Relaxed structures: Im-3m Ta(100) on Pmc21 AlInN2(010) [wurtzite (10-10)]

5 cells of Ta(100) on 3 of AlInN2(010), with [001] along [100]; the film is strained by −0.2% and −2.2% in the plane and +1.8% along its normal. The learned potential PET-MAD placed the film on the substrate, for up to three pairs of terminations. DFT then relaxed up to 6 Å on each side of the interface, with the rest of the substrate held and the rest of the film rigid, and the same atoms of each slab alone.

The strained slab of Im-3m Ta(100) alone (Ta35), relaxed in r2SCAN+rVV10:
35
Lattice="3.288 0 0 0 16.1045 0 0 0 23.04" pbc="T T F"
Ta 1.043 0.547 6.648
Ta 1.043 3.768 6.648
Ta 1.043 6.989 6.648
Ta 1.043 10.21 6.648
Ta 1.043 13.431 6.648
Ta 2.687 2.158 8.145
Ta 2.687 5.379 8.145
Ta 2.687 8.6 8.145
Ta 2.687 11.821 8.145
Ta 2.687 15.042 8.145
Ta 1.043 0.547 9.803
Ta 1.043 3.768 9.803
Ta 1.043 6.989 9.803
Ta 1.043 10.21 9.803
Ta 1.043 13.431 9.803
Ta 2.687 2.158 11.517
Ta 2.687 5.379 11.517
Ta 2.687 8.6 11.517
Ta 2.687 11.821 11.517
Ta 2.687 15.041 11.517
Ta 1.041 0.546 13.219
Ta 1.041 3.767 13.219
Ta 1.041 6.987 13.219
Ta 1.041 10.208 13.219
Ta 1.041 13.429 13.219
Ta 2.683 2.155 14.902
Ta 2.683 5.376 14.902
Ta 2.683 8.597 14.902
Ta 2.683 11.818 14.902
Ta 2.683 15.039 14.902
Ta 1.037 0.547 16.38
Ta 1.037 3.768 16.38
Ta 1.037 6.989 16.38
Ta 1.037 10.21 16.38
Ta 1.037 13.431 16.38
